Relaxed structures from a DFT study of an adlayer of NH2 on Ni/Si-terminated NiSi(010) (axes b < a < c)

They can include metastable forms and reference structures, such as a clean host or a free molecule. Learned potentials proposed many of the starting structures, and made any amorphous part.

A slab (H12N6Ni40Si40), relaxed in rev-vdW-DF2 with the first 32 atoms held:
98
Lattice="11.2008 0 0 -5.6004 10.3126 0 0 0 22.5" pbc="T T F"
Ni 1.742 0.04 6
Ni 7.342 0.04 6
Si -0.473 0.931 6
Si 5.128 0.931 6
Ni 1.058 2.618 6
Ni 6.659 2.618 6
Si 3.273 3.509 6
Si 8.873 3.509 6
Ni 1.742 5.196 6
Ni 7.343 5.196 6
Si -0.473 6.087 6
Si 5.128 6.087 6
Ni 1.058 7.774 6
Ni 6.659 7.774 6
Si -2.328 8.666 6
Si 3.273 8.666 6
Si 2.328 1.647 7.682
Si 7.928 1.647 7.682
Ni -1.058 2.538 7.682
Ni 4.542 2.538 7.682
Si 0.473 4.225 7.682
Si 6.073 4.225 7.682
Ni -1.742 5.117 7.682
Ni 3.858 5.117 7.682
Si -3.273 6.803 7.682
Si 2.328 6.803 7.682
Ni -1.058 7.695 7.682
Ni 4.542 7.695 7.682
Si 0.473 9.382 7.682
Si 6.073 9.382 7.682
Ni -1.742 10.273 7.682
Ni 3.858 10.273 7.682
Si 5.199 0.934 9.258
Si -0.463 0.994 9.315
Ni 6.681 2.653 9.345
Si 3.259 3.563 9.32
Si -2.336 8.609 9.343
Ni 1.734 0.044 9.36
Ni 7.349 0.06 9.38
Ni 1.044 2.664 9.39
Si 8.912 3.529 9.39
Ni 1.719 5.199 9.411
Ni 7.354 5.19 9.383
Si -0.51 6.063 9.395
Si 5.116 6.095 9.375
Ni 1.052 7.742 9.361
Ni 6.662 7.766 9.4
Si 3.27 8.651 9.358
Ni -1.737 10.267 10.827
Ni 9.429 0.045 10.898
Ni 4.54 2.507 10.872
Si 0.405 9.295 10.941
Si 5.945 9.394 10.945
Si 2.431 1.701 10.955
Si 6.033 4.204 11.008
Si -3.187 6.752 11.013
Si 2.401 6.783 11.004
Si 7.876 1.766 11.097
Si 0.425 4.206 11.1
Ni 3.932 5.115 11.123
Ni -1.041 7.621 11.134
Ni 4.527 7.696 11.124
Ni -1.137 2.552 11.172
Ni -1.693 5.071 11.193
Ni 7.314 0.043 12.322
Ni 1.751 0.074 12.283
Si 5.216 0.706 12.512
Ni 1.167 2.614 12.531
Ni 1.794 5.217 12.502
Ni 7.28 5.253 12.499
Ni 6.783 7.881 12.459
Si -0.322 0.86 12.59
Ni 1.261 7.863 12.552
Si -2.289 8.835 12.608
Ni 6.378 2.676 12.708
Si 3.304 3.487 12.656
Si 3.371 8.92 12.687
Si 8.638 3.486 12.807
Si -0.273 6.161 12.796
Si 5.234 6.207 12.761
N 4.615 3.199 13.937
N -1.251 9.942 13.887
N 4.397 10.083 13.92
H 3.645 0.13 14.448
H 9.334 0.362 14.448
N 9.237 3.008 14.401
H 4.771 4.099 14.438
N 4.623 6.077 14.427
N -0.902 6.265 14.432
H -0.583 9.474 14.517
H 4.362 2.498 14.641
H -0.973 3.197 14.582
H -1.907 6.153 14.579
H 3.633 6.299 14.575
H 5.075 9.67 14.575
H 5.205 6.54 15.128
H 8.663 3.319 15.188
H -0.369 5.812 15.172

A slab (H12N6Ni40Si40), relaxed in rev-vdW-DF2 with the first 32 atoms held:
98
Lattice="11.2008 0 0 -5.6004 10.3126 0 0 0 22.5" pbc="T T F"
Ni 1.742 0.04 6
Ni 7.342 0.04 6
Si -0.473 0.931 6
Si 5.128 0.931 6
Ni 1.058 2.618 6
Ni 6.659 2.618 6
Si 3.273 3.509 6
Si 8.873 3.509 6
Ni 1.742 5.196 6
Ni 7.343 5.196 6
Si -0.473 6.087 6
Si 5.128 6.087 6
Ni 1.058 7.774 6
Ni 6.659 7.774 6
Si -2.328 8.666 6
Si 3.273 8.666 6
Si 2.328 1.647 7.682
Si 7.928 1.647 7.682
Ni -1.058 2.538 7.682
Ni 4.542 2.538 7.682
Si 0.473 4.225 7.682
Si 6.073 4.225 7.682
Ni -1.742 5.117 7.682
Ni 3.858 5.117 7.682
Si -3.273 6.803 7.682
Si 2.328 6.803 7.682
Ni -1.058 7.695 7.682
Ni 4.542 7.695 7.682
Si 0.473 9.382 7.682
Si 6.073 9.382 7.682
Ni -1.742 10.273 7.682
Ni 3.858 10.273 7.682
Ni 7.343 0.015 9.33
Si 5.145 0.938 9.343
Si -0.452 0.959 9.307
Si 8.854 3.471 9.329
Si 3.271 3.575 9.323
Si -0.454 6.116 9.325
Ni 1.749 0.042 9.392
Ni 1.054 2.647 9.382
Ni 6.657 2.66 9.377
Ni 1.736 5.214 9.415
Ni 7.339 5.211 9.351
Si 5.091 6.111 9.397
Ni 1.072 7.769 9.407
Ni 6.658 7.77 9.382
Si 3.276 8.601 9.361
Si -2.303 8.678 9.375
Si 2.452 1.688 10.948
Ni 4.568 2.634 10.924
Ni -1.721 5.065 10.881
Ni 3.821 10.251 10.892
Si 7.943 1.594 10.96
Si 0.367 4.21 11.04
Si -3.192 6.784 10.983
Si 5.963 9.334 10.958
Si 0.435 9.368 10.999
Ni -1.124 2.481 11.074
Si 6.111 4.359 11.09
Si 2.346 6.761 11.098
Ni -1.064 7.691 11.11
Ni -1.675 10.297 11.083
Ni 3.926 5.131 11.186
Ni 4.468 7.666 11.205
Ni 1.743 0.059 12.325
Ni 1.017 2.548 12.406
Ni 6.674 2.684 12.381
Ni 6.745 7.843 12.447
Ni 7.127 0.169 12.562
Si -0.369 0.764 12.581
Si 3.096 3.413 12.624
Ni 1.644 5.181 12.564
Si -0.462 6.1 12.647
Ni 1.096 7.852 12.584
Si 5.029 1.198 12.683
Ni 7.609 5.271 12.675
Si -2.362 8.75 12.726
Si 3.183 8.908 12.69
Si 8.769 3.264 12.769
Si 5.35 6.114 12.805
N -1.844 5.81 13.848
N 4.004 2.303 13.942
N 4.288 10.011 13.908
N 9.402 2.848 14.366
N 4.729 5.718 14.407
H -2.016 6.7 14.36
N -1.787 8.648 14.408
H 9.294 0.328 14.47
H 4.661 2.879 14.491
H -1.619 5.079 14.531
H 4.945 9.524 14.532
H 3.33 1.857 14.579
H -0.793 2.876 14.551
H 3.729 5.866 14.568
H -0.793 8.831 14.577
H -2.365 9.156 15.08
H 8.837 3.062 15.19
H 5.286 6.045 15.198

A slab (H16N8Ni40Si40), relaxed in rev-vdW-DF2 with the first 32 atoms held:
104
Lattice="11.2008 0 0 -5.6004 10.3126 0 0 0 22.5" pbc="T T F"
Ni 1.742 0.04 6
Ni 7.342 0.04 6
Si -0.473 0.931 6
Si 5.128 0.931 6
Ni 1.058 2.618 6
Ni 6.659 2.618 6
Si 3.273 3.509 6
Si 8.873 3.509 6
Ni 1.742 5.196 6
Ni 7.343 5.196 6
Si -0.473 6.087 6
Si 5.128 6.087 6
Ni 1.058 7.774 6
Ni 6.659 7.774 6
Si -2.328 8.666 6
Si 3.273 8.666 6
Si 2.328 1.647 7.682
Si 7.928 1.647 7.682
Ni -1.058 2.538 7.682
Ni 4.542 2.538 7.682
Si 0.473 4.225 7.682
Si 6.073 4.225 7.682
Ni -1.742 5.117 7.682
Ni 3.858 5.117 7.682
Si -3.273 6.803 7.682
Si 2.328 6.803 7.682
Ni -1.058 7.695 7.682
Ni 4.542 7.695 7.682
Si 0.473 9.382 7.682
Si 6.073 9.382 7.682
Ni -1.742 10.273 7.682
Ni 3.858 10.273 7.682
Si 5.173 0.96 9.292
Si 3.274 3.542 9.349
Ni 6.63 7.77 9.345
Ni 1.731 0.037 9.351
Ni 7.378 0.028 9.369
Si -0.487 0.934 9.375
Ni 1.03 2.648 9.36
Ni 6.671 2.64 9.372
Si 8.904 3.536 9.375
Ni 1.743 5.218 9.376
Ni 7.345 5.201 9.371
Si -0.512 6.133 9.391
Si 5.09 6.096 9.377
Ni 1.078 7.772 9.389
Si -2.339 8.631 9.351
Si 3.341 8.662 9.404
Si 2.396 1.692 10.915
Si 0.373 9.37 10.922
Ni -1.739 10.286 10.87
Si 8.045 1.658 10.973
Ni 4.505 2.526 11.047
Si 5.996 4.229 10.976
Si 0.369 4.278 10.983
Si -3.257 6.833 10.974
Si 2.436 6.801 11.014
Si 6.028 9.341 11.015
Ni -1.078 2.535 11.101
Ni -1.725 5.141 11.126
Ni 3.896 5.082 11.137
Ni 3.917 10.233 11.112
Ni 4.586 7.64 11.198
Ni -1.168 7.72 11.212
Ni 7.353 0.037 12.322
Ni 1.765 0.117 12.315
Ni 6.66 2.636 12.384
Ni 1.068 2.68 12.356
Ni 1.723 5.228 12.43
Ni 7.328 5.222 12.383
Ni 1.054 7.822 12.376
Si 5.3 0.877 12.508
Ni 6.74 7.817 12.619
Si -0.324 0.938 12.7
Si 3.146 3.45 12.721
Si 8.752 3.494 12.726
Si 5.264 6.039 12.767
Si -0.371 6.112 12.769
Si 3.158 8.647 12.759
Si -2.167 9.003 12.834
N -1.165 10.255 13.927
N -3.039 7.991 14.048
H -2.509 7.139 14.345
H 3.806 0.63 14.383
N 10.535 0.775 14.42
N 3.675 2.962 14.352
N 9.148 3.323 14.437
N -0.957 6.006 14.438
N 4.838 5.934 14.483
N 3.546 8.545 14.478
H 4.639 3.182 14.617
H -0.488 9.902 14.616
H 9.664 2.45 14.669
H -1.265 5.043 14.69
H 3.996 5.422 14.748
H 4.412 10.229 14.686
H 4.12 7.73 14.752
H -3.407 8.491 14.864
H 0.191 0.846 14.972
H 8.296 3.36 15.002
H 3.027 3.213 15.103
H 5.62 5.663 15.081
H -0.245 6.318 15.104
H 2.701 8.576 15.052

A slab (H16N8Ni40Si40), relaxed in rev-vdW-DF2 with the first 32 atoms held:
104
Lattice="11.2008 0 0 -5.6004 10.3126 0 0 0 22.5" pbc="T T F"
Ni 1.742 0.04 6
Ni 7.342 0.04 6
Si -0.473 0.931 6
Si 5.128 0.931 6
Ni 1.058 2.618 6
Ni 6.659 2.618 6
Si 3.273 3.509 6
Si 8.873 3.509 6
Ni 1.742 5.196 6
Ni 7.343 5.196 6
Si -0.473 6.087 6
Si 5.128 6.087 6
Ni 1.058 7.774 6
Ni 6.659 7.774 6
Si -2.328 8.666 6
Si 3.273 8.666 6
Si 2.328 1.647 7.682
Si 7.928 1.647 7.682
Ni -1.058 2.538 7.682
Ni 4.542 2.538 7.682
Si 0.473 4.225 7.682
Si 6.073 4.225 7.682
Ni -1.742 5.117 7.682
Ni 3.858 5.117 7.682
Si -3.273 6.803 7.682
Si 2.328 6.803 7.682
Ni -1.058 7.695 7.682
Ni 4.542 7.695 7.682
Si 0.473 9.382 7.682
Si 6.073 9.382 7.682
Ni -1.742 10.273 7.682
Ni 3.858 10.273 7.682
Ni 6.631 2.613 9.345
Si -0.427 6.117 9.293
Si -2.326 8.698 9.349
Ni 7.345 0.045 9.372
Ni 1.743 0.062 9.377
Si 5.09 0.94 9.377
Si -0.512 0.977 9.391
Ni 1.078 2.615 9.389
Si 3.341 3.506 9.404
Si 8.861 3.475 9.352
Ni 1.777 5.184 9.369
Ni 7.331 5.193 9.351
Si 5.114 6.09 9.375
Ni 1.071 7.796 9.372
Ni 6.63 7.805 9.36
Si 3.303 8.692 9.375
Si 0.373 4.215 10.922
Ni -1.739 5.13 10.87
Si -3.204 6.849 10.915
Si 2.435 1.645 11.013
Si 7.944 1.676 10.975
Si 6.028 4.184 11.015
Si 2.444 6.814 10.972
Ni -1.096 7.683 11.049
Si 0.395 9.385 10.976
Si 5.969 9.434 10.983
Ni 3.916 5.076 11.111
Ni 4.523 7.69 11.1
Ni -1.704 10.239 11.137
Ni 3.875 10.296 11.125
Ni 4.586 2.483 11.199
Ni -1.167 2.564 11.212
Ni 1.753 5.194 12.323
Ni 7.366 5.273 12.314
Ni 1.722 0.072 12.43
Ni 7.329 0.064 12.382
Ni 1.053 2.666 12.376
Ni 1.06 7.792 12.383
Ni 6.668 7.836 12.356
Si -0.301 6.035 12.508
Ni 6.74 2.661 12.62
Si 5.278 6.092 12.699
Si -2.455 8.607 12.723
Si 3.153 8.649 12.726
Si 5.266 0.883 12.767
Si -0.372 0.955 12.768
Si 3.156 3.49 12.759
Si 9.036 3.848 12.835
N -1.167 5.101 13.927
N 8.163 2.835 14.046
H 8.693 1.983 14.343
N 10.241 0.848 14.436
H -1.797 5.79 14.381
N 4.936 5.926 14.419
N -1.929 8.117 14.354
N 3.551 8.475 14.436
N 4.84 0.778 14.483
N 3.542 3.385 14.478
H -0.49 4.751 14.619
H -0.965 8.332 14.622
H 4.41 5.071 14.684
H 4.069 7.603 14.666
H 4.335 10.198 14.689
H 4.005 0.255 14.75
H 4.116 2.57 14.75
H 7.798 3.335 14.863
H 5.795 5.99 14.97
H 2.699 8.509 15.002
H 5.625 0.52 15.082
H -0.25 1.163 15.104
H 2.696 3.413 15.051
H -2.577 8.368 15.105

A slab (H16N8Ni40Si40), relaxed in rev-vdW-DF2 with the first 32 atoms held:
104
Lattice="11.2008 0 0 -5.6004 10.3126 0 0 0 22.5" pbc="T T F"
Ni 1.742 0.04 6
Ni 7.342 0.04 6
Si -0.473 0.931 6
Si 5.128 0.931 6
Ni 1.058 2.618 6
Ni 6.659 2.618 6
Si 3.273 3.509 6
Si 8.873 3.509 6
Ni 1.742 5.196 6
Ni 7.343 5.196 6
Si -0.473 6.087 6
Si 5.128 6.087 6
Ni 1.058 7.774 6
Ni 6.659 7.774 6
Si -2.328 8.666 6
Si 3.273 8.666 6
Si 2.328 1.647 7.682
Si 7.928 1.647 7.682
Ni -1.058 2.538 7.682
Ni 4.542 2.538 7.682
Si 0.473 4.225 7.682
Si 6.073 4.225 7.682
Ni -1.742 5.117 7.682
Ni 3.858 5.117 7.682
Si -3.273 6.803 7.682
Si 2.328 6.803 7.682
Ni -1.058 7.695 7.682
Ni 4.542 7.695 7.682
Si 0.473 9.382 7.682
Si 6.073 9.382 7.682
Ni -1.742 10.273 7.682
Ni 3.858 10.273 7.682
Ni 1.03 2.614 9.345
Si 5.173 6.116 9.292
Si 3.274 8.699 9.348
Ni 1.745 0.045 9.371
Ni 7.343 0.062 9.376
Si -0.51 0.94 9.377
Si 5.088 0.977 9.392
Ni 6.678 2.615 9.388
Si 3.261 3.475 9.352
Si 8.941 3.506 9.404
Ni 1.731 5.193 9.351
Ni 7.377 5.184 9.369
Si -0.487 6.09 9.375
Ni 1.03 7.805 9.36
Ni 6.671 7.796 9.372
Si -2.297 8.692 9.375
Si 5.973 4.214 10.922
Ni 3.861 5.13 10.87
Si 2.396 6.848 10.915
Si 8.036 1.645 11.013
Si 2.344 1.676 10.974
Si 0.427 4.184 11.015
Si -3.156 6.815 10.973
Ni 4.505 7.682 11.048
Si 0.369 9.434 10.983
Si 5.996 9.385 10.976
Ni -1.684 5.077 11.112
Ni -1.078 7.691 11.101
Ni 3.896 10.239 11.136
Ni -1.725 10.297 11.126
Ni -1.014 2.484 11.198
Ni 4.432 2.563 11.212
Ni 7.352 5.194 12.322
Ni 1.765 5.273 12.314
Ni 1.728 0.065 12.383
Ni 7.323 0.072 12.429
Ni 6.654 2.666 12.376
Ni 1.068 7.836 12.356
Ni 6.659 7.792 12.384
Si 5.299 6.034 12.508
Ni 1.139 2.661 12.619
Si -0.323 6.093 12.7
Si -2.449 8.65 12.726
Si 3.146 8.607 12.722
Si -0.337 0.884 12.766
Si 5.229 0.956 12.769
Si 8.757 3.491 12.758
Si 3.434 3.847 12.835
N 4.433 5.1 13.927
N 2.562 2.835 14.048
H 3.092 1.983 14.346
N 4.642 0.848 14.437
H 3.802 5.787 14.382
N -0.666 5.93 14.42
N 3.674 8.121 14.354
N -2.052 8.478 14.436
N 10.438 0.781 14.483
N 9.144 3.388 14.477
H 5.11 4.749 14.618
H 4.639 8.337 14.618
H 9.6 0.263 14.749
H -1.19 5.073 14.686
H -1.534 7.606 14.668
H -1.267 10.198 14.689
H 9.719 2.574 14.751
H 2.195 3.334 14.864
H 0.192 5.997 14.972
H -2.903 8.512 15.002
H 0.02 0.518 15.083
H 5.353 1.16 15.105
H 8.299 3.419 15.051
H 3.028 8.377 15.104

A slab (H16N8Ni40Si40), relaxed in rev-vdW-DF2 with the first 32 atoms held:
104
Lattice="11.2008 0 0 -5.6004 10.3126 0 0 0 22.5" pbc="T T F"
Ni 1.742 0.04 6
Ni 7.342 0.04 6
Si -0.473 0.931 6
Si 5.128 0.931 6
Ni 1.058 2.618 6
Ni 6.659 2.618 6
Si 3.273 3.509 6
Si 8.873 3.509 6
Ni 1.742 5.196 6
Ni 7.343 5.196 6
Si -0.473 6.087 6
Si 5.128 6.087 6
Ni 1.058 7.774 6
Ni 6.659 7.774 6
Si -2.328 8.666 6
Si 3.273 8.666 6
Si 2.328 1.647 7.682
Si 7.928 1.647 7.682
Ni -1.058 2.538 7.682
Ni 4.542 2.538 7.682
Si 0.473 4.225 7.682
Si 6.073 4.225 7.682
Ni -1.742 5.117 7.682
Ni 3.858 5.117 7.682
Si -3.273 6.803 7.682
Si 2.328 6.803 7.682
Ni -1.058 7.695 7.682
Ni 4.542 7.695 7.682
Si 0.473 9.382 7.682
Si 6.073 9.382 7.682
Ni -1.742 10.273 7.682
Ni 3.858 10.273 7.682
Ni 1.03 2.613 9.345
Si 5.173 6.116 9.292
Si 3.274 8.699 9.348
Ni 1.745 0.045 9.371
Ni 7.343 0.062 9.376
Si -0.51 0.939 9.377
Si 5.088 0.976 9.391
Ni 6.678 2.615 9.389
Si 3.261 3.475 9.352
Si 8.942 3.506 9.404
Ni 1.731 5.193 9.351
Ni 7.377 5.184 9.369
Si -0.487 6.09 9.376
Ni 1.03 7.805 9.36
Ni 6.671 7.796 9.372
Si -2.297 8.692 9.375
Si 5.973 4.214 10.922
Ni 3.861 5.13 10.871
Si 2.396 6.849 10.916
Si 8.036 1.644 11.013
Si 2.344 1.676 10.974
Si 0.428 4.184 11.016
Si -3.156 6.814 10.973
Ni 4.505 7.682 11.048
Si 0.369 9.435 10.983
Si 5.997 9.384 10.976
Ni -1.684 5.076 11.113
Ni -1.077 7.691 11.1
Ni 3.896 10.238 11.137
Ni -1.725 10.297 11.126
Ni -1.014 2.484 11.198
Ni 4.433 2.563 11.212
Ni 7.353 5.193 12.322
Ni 1.765 5.275 12.315
Ni 1.728 0.065 12.383
Ni 7.323 0.072 12.431
Ni 6.655 2.665 12.376
Ni 1.067 7.836 12.356
Ni 6.66 7.792 12.385
Si 5.299 6.033 12.508
Ni 1.14 2.66 12.619
Si -0.324 6.094 12.7
Si -2.449 8.649 12.726
Si 3.146 8.606 12.722
Si -0.336 0.883 12.766
Si 5.228 0.956 12.77
Si 8.757 3.49 12.758
Si 3.433 3.846 12.834
N 4.436 5.095 13.927
N 2.561 2.834 14.048
H 3.093 1.984 14.345
N 4.64 0.849 14.438
H 3.808 5.783 14.386
N -0.668 5.93 14.42
N 3.676 8.115 14.353
N -2.053 8.478 14.437
N 10.438 0.779 14.483
N 9.143 3.385 14.476
H 5.115 4.742 14.614
H 4.643 8.33 14.614
H 9.718 2.57 14.749
H -1.192 5.072 14.685
H -1.535 7.606 14.668
H -1.271 10.199 14.689
H 9.602 0.257 14.75
H 2.195 3.333 14.864
H 0.189 5.997 14.973
H -2.907 8.509 14.999
H 0.021 0.523 15.084
H 5.349 1.161 15.107
H 8.299 3.416 15.051
H 3.033 8.372 15.106

A slab (H18N9Ni40Si40), relaxed in rev-vdW-DF2 with the first 32 atoms held:
107
Lattice="11.2008 0 0 -5.6004 10.3126 0 0 0 22.5" pbc="T T F"
Ni 1.742 0.04 6
Ni 7.342 0.04 6
Si -0.473 0.931 6
Si 5.128 0.931 6
Ni 1.058 2.618 6
Ni 6.659 2.618 6
Si 3.273 3.509 6
Si 8.873 3.509 6
Ni 1.742 5.196 6
Ni 7.343 5.196 6
Si -0.473 6.087 6
Si 5.128 6.087 6
Ni 1.058 7.774 6
Ni 6.659 7.774 6
Si -2.328 8.666 6
Si 3.273 8.666 6
Si 2.328 1.647 7.682
Si 7.928 1.647 7.682
Ni -1.058 2.538 7.682
Ni 4.542 2.538 7.682
Si 0.473 4.225 7.682
Si 6.073 4.225 7.682
Ni -1.742 5.117 7.682
Ni 3.858 5.117 7.682
Si -3.273 6.803 7.682
Si 2.328 6.803 7.682
Ni -1.058 7.695 7.682
Ni 4.542 7.695 7.682
Si 0.473 9.382 7.682
Si 6.073 9.382 7.682
Ni -1.742 10.273 7.682
Ni 3.858 10.273 7.682
Ni 6.624 2.613 9.335
Si 8.853 3.504 9.339
Si -0.461 6.128 9.33
Ni 1.062 7.787 9.332
Ni 1.762 0.043 9.354
Ni 7.34 0.026 9.374
Si 5.103 0.91 9.379
Si -0.492 0.974 9.379
Ni 1.073 2.631 9.398
Si 3.329 3.522 9.396
Ni 1.767 5.207 9.37
Ni 7.313 5.203 9.351
Si 5.102 6.098 9.374
Ni 6.644 7.797 9.36
Si -2.282 8.675 9.387
Si 3.299 8.687 9.371
Si 7.953 1.674 10.932
Si 0.341 4.279 10.926
Ni -1.762 5.117 10.904
Si -3.19 6.85 10.924
Si 2.462 1.627 10.973
Si 6 4.201 10.998
Si 2.403 6.859 10.994
Si 0.426 9.32 11.017
Si 5.981 9.426 10.962
Ni 3.893 5.098 11.107
Ni 4.519 7.693 11.088
Ni -1.692 10.204 11.138
Ni 3.892 10.311 11.111
Ni 4.592 2.473 11.157
Ni -1.164 2.582 11.171
Ni -1.071 7.61 11.195
Ni 1.068 2.676 12.296
Ni 1.735 5.194 12.312
Ni 7.341 5.277 12.317
Ni 1.694 0.106 12.4
Ni 7.354 0.096 12.372
Ni 6.656 7.823 12.351
Ni 1.164 7.856 12.546
Ni 6.716 2.657 12.556
Si 5.277 0.873 12.744
Si -0.375 1.005 12.744
Si 3.146 3.476 12.717
Si 5.257 6.081 12.696
Si 3.231 8.717 12.726
Si 8.971 3.781 12.791
Si -2.5 8.662 12.756
Si -0.222 6.107 12.897
N 8.082 2.764 14.002
N -1.211 4.86 13.978
H 8.635 1.94 14.321
N 0.301 7.173 14.293
N 10.299 0.977 14.437
N 3.501 3.296 14.449
N 4.912 5.833 14.424
N 3.672 8.638 14.445
N 4.883 0.793 14.464
N -2.135 8.626 14.489
H -0.561 4.36 14.603
H -1.859 5.405 14.568
H 9.94 0.046 14.729
H 4.282 1.6 14.736
H -0.46 7.747 14.701
H 4.476 8.07 14.709
H 7.711 3.277 14.807
H 4.247 3.938 14.756
H 3.981 6.058 14.78
H -1.68 9.524 14.768
H 5.73 0.782 15.037
H 2.662 3.458 15.01
H 0.918 6.779 15.006
H 2.874 8.433 15.05
H -0.151 1.273 15.066
H 5.638 6.183 15.051
H -2.969 8.455 15.053

A slab (H18N9Ni40Si40), relaxed in rev-vdW-DF2 with the first 32 atoms held:
107
Lattice="11.2008 0 0 -5.6004 10.3126 0 0 0 22.5" pbc="T T F"
Ni 1.742 0.04 6
Ni 7.342 0.04 6
Si -0.473 0.931 6
Si 5.128 0.931 6
Ni 1.058 2.618 6
Ni 6.659 2.618 6
Si 3.273 3.509 6
Si 8.873 3.509 6
Ni 1.742 5.196 6
Ni 7.343 5.196 6
Si -0.473 6.087 6
Si 5.128 6.087 6
Ni 1.058 7.774 6
Ni 6.659 7.774 6
Si -2.328 8.666 6
Si 3.273 8.666 6
Si 2.328 1.647 7.682
Si 7.928 1.647 7.682
Ni -1.058 2.538 7.682
Ni 4.542 2.538 7.682
Si 0.473 4.225 7.682
Si 6.073 4.225 7.682
Ni -1.742 5.117 7.682
Ni 3.858 5.117 7.682
Si -3.273 6.803 7.682
Si 2.328 6.803 7.682
Ni -1.058 7.695 7.682
Ni 4.542 7.695 7.682
Si 0.473 9.382 7.682
Si 6.073 9.382 7.682
Ni -1.742 10.273 7.682
Ni 3.858 10.273 7.682
Ni 6.621 2.613 9.338
Si 8.853 3.496 9.338
Ni 7.313 5.198 9.345
Si -0.456 6.122 9.325
Ni 1.061 7.788 9.332
Ni 1.762 0.046 9.361
Ni 7.339 0.034 9.371
Si 5.096 0.915 9.383
Si -0.495 0.979 9.381
Ni 1.078 2.629 9.4
Si 3.334 3.519 9.402
Ni 1.768 5.201 9.373
Si 5.106 6.1 9.373
Ni 6.644 7.798 9.359
Si -2.284 8.678 9.387
Si 3.296 8.691 9.368
Si 7.947 1.683 10.941
Si 0.335 4.268 10.929
Ni -1.764 5.107 10.889
Si -3.186 6.842 10.918
Si 2.46 1.627 10.983
Si 6.004 4.196 11.002
Si 2.405 6.86 10.989
Si 0.426 9.333 11.003
Si 5.97 9.433 10.959
Ni 9.484 0.005 11.111
Ni 3.899 5.101 11.101
Ni 4.509 7.699 11.085
Ni 4.596 2.471 11.176
Ni -1.165 2.578 11.187
Ni -1.066 7.605 11.176
Ni -1.689 10.202 11.151
Ni 1.077 2.676 12.322
Ni 1.746 5.178 12.286
Ni 7.335 5.278 12.317
Ni 6.651 7.824 12.324
Ni 1.709 0.085 12.398
Ni 7.346 0.106 12.38
Ni 1.145 7.872 12.516
Ni 6.712 2.659 12.59
Si -0.362 0.99 12.747
Si 3.168 3.49 12.722
Si 5.248 6.102 12.699
Si -2.497 8.615 12.745
Si 3.223 8.72 12.73
Si 5.266 0.861 12.76
Si 8.962 3.788 12.796
Si -0.199 6.101 12.88
N 8.113 2.755 14.023
N -1.267 4.941 13.963
H 8.668 1.919 14.315
N 0.443 7.094 14.291
N 10.297 0.912 14.434
N 4.878 5.983 14.423
N 3.642 8.581 14.441
N 4.836 0.65 14.469
N 3.518 3.446 14.465
H -1.937 5.551 14.46
N -2.144 8.385 14.475
H -0.662 4.496 14.67
H 4.247 5.209 14.693
H 4.137 7.699 14.68
H 4.425 10.255 14.707
H 3.923 0.988 14.78
H 4.358 2.966 14.789
H -0.261 7.61 14.829
H -1.573 9.175 14.822
H 7.782 3.262 14.851
H 1.175 6.695 14.881
H 2.713 3.186 15.036
H 5.731 5.946 14.984
H -3.011 8.33 15.014
H 2.792 8.651 15.008
H 5.569 0.901 15.134
H -0.181 1.259 15.071

A slab (H18N9Ni40Si40), relaxed in rev-vdW-DF2 with the first 32 atoms held:
107
Lattice="11.2008 0 0 -5.6004 10.3126 0 0 0 22.5" pbc="T T F"
Ni 1.742 0.04 6
Ni 7.342 0.04 6
Si -0.473 0.931 6
Si 5.128 0.931 6
Ni 1.058 2.618 6
Ni 6.659 2.618 6
Si 3.273 3.509 6
Si 8.873 3.509 6
Ni 1.742 5.196 6
Ni 7.343 5.196 6
Si -0.473 6.087 6
Si 5.128 6.087 6
Ni 1.058 7.774 6
Ni 6.659 7.774 6
Si -2.328 8.666 6
Si 3.273 8.666 6
Si 2.328 1.647 7.682
Si 7.928 1.647 7.682
Ni -1.058 2.538 7.682
Ni 4.542 2.538 7.682
Si 0.473 4.225 7.682
Si 6.073 4.225 7.682
Ni -1.742 5.117 7.682
Ni 3.858 5.117 7.682
Si -3.273 6.803 7.682
Si 2.328 6.803 7.682
Ni -1.058 7.695 7.682
Ni 4.542 7.695 7.682
Si 0.473 9.382 7.682
Si 6.073 9.382 7.682
Ni -1.742 10.273 7.682
Ni 3.858 10.273 7.682
Ni 1.024 2.626 9.338
Ni 6.689 2.621 9.34
Si 5.17 6.093 9.299
Ni 6.65 7.79 9.348
Ni 1.716 0.05 9.364
Ni 7.352 0.069 9.387
Si 10.692 0.934 9.378
Si 5.104 1.009 9.366
Si 3.281 3.459 9.369
Si 8.943 3.515 9.407
Ni 1.741 5.191 9.35
Ni 7.361 5.168 9.387
Si -0.494 6.12 9.386
Ni 1.047 7.809 9.385
Si -2.325 8.683 9.362
Si 3.315 8.706 9.379
Ni 3.879 5.086 10.883
Si 2.453 6.824 10.904
Si 0.338 9.457 10.941
Si 2.318 1.702 10.964
Si 8.017 1.695 11.029
Si 6.007 4.112 10.993
Si 0.408 4.22 10.994
Si -3.228 6.832 10.958
Si 6.027 9.356 11.024
Ni -1.765 10.311 10.974
Ni -1.692 5.126 11.12
Ni 4.583 7.653 11.107
Ni 3.908 10.246 11.127
Ni -1.019 2.501 11.182
Ni -1.158 7.747 11.185
Ni 4.427 2.485 11.335
Ni 7.372 5.186 12.335
Ni 1.727 5.301 12.33
Ni 1.077 7.833 12.286
Ni 7.351 0.027 12.359
Ni 1.751 0.091 12.374
Si 5.304 5.973 12.52
Ni 1.096 2.715 12.597
Ni 6.751 2.673 12.575
Ni 6.676 7.773 12.608
Si -0.329 0.899 12.744
Si -0.358 6.155 12.728
Si 3.159 8.578 12.718
Si 8.844 3.526 12.783
Si 3.336 3.808 12.843
Si -2.236 8.896 12.838
Si 5.35 0.925 12.916
N 4.389 5.059 13.927
N -3.113 7.855 14.041
N -1.055 9.837 14.009
N 2.46 2.845 14.136
H -2.576 7.011 14.329
H 2.766 1.905 14.402
N 5.784 2.02 14.359
H 3.773 5.765 14.372
N -0.851 6.056 14.428
N 3.65 8.095 14.37
H -0.285 9.261 14.385
N 10.431 0.745 14.464
N 9.278 3.408 14.498
H 5.065 4.714 14.624
H 4.622 8.262 14.643
H 9.637 0.141 14.686
H 9.774 2.533 14.747
H -1.127 5.093 14.712
H 5.056 2.587 14.802
H -1.574 10.234 14.805
H 2.068 3.34 14.944
H -3.442 8.351 14.874
H 0.027 0.486 15.05
H -0.114 6.404 15.047
H 6.4 1.634 15.08
H 8.441 3.498 15.081
H 3.008 8.373 15.116
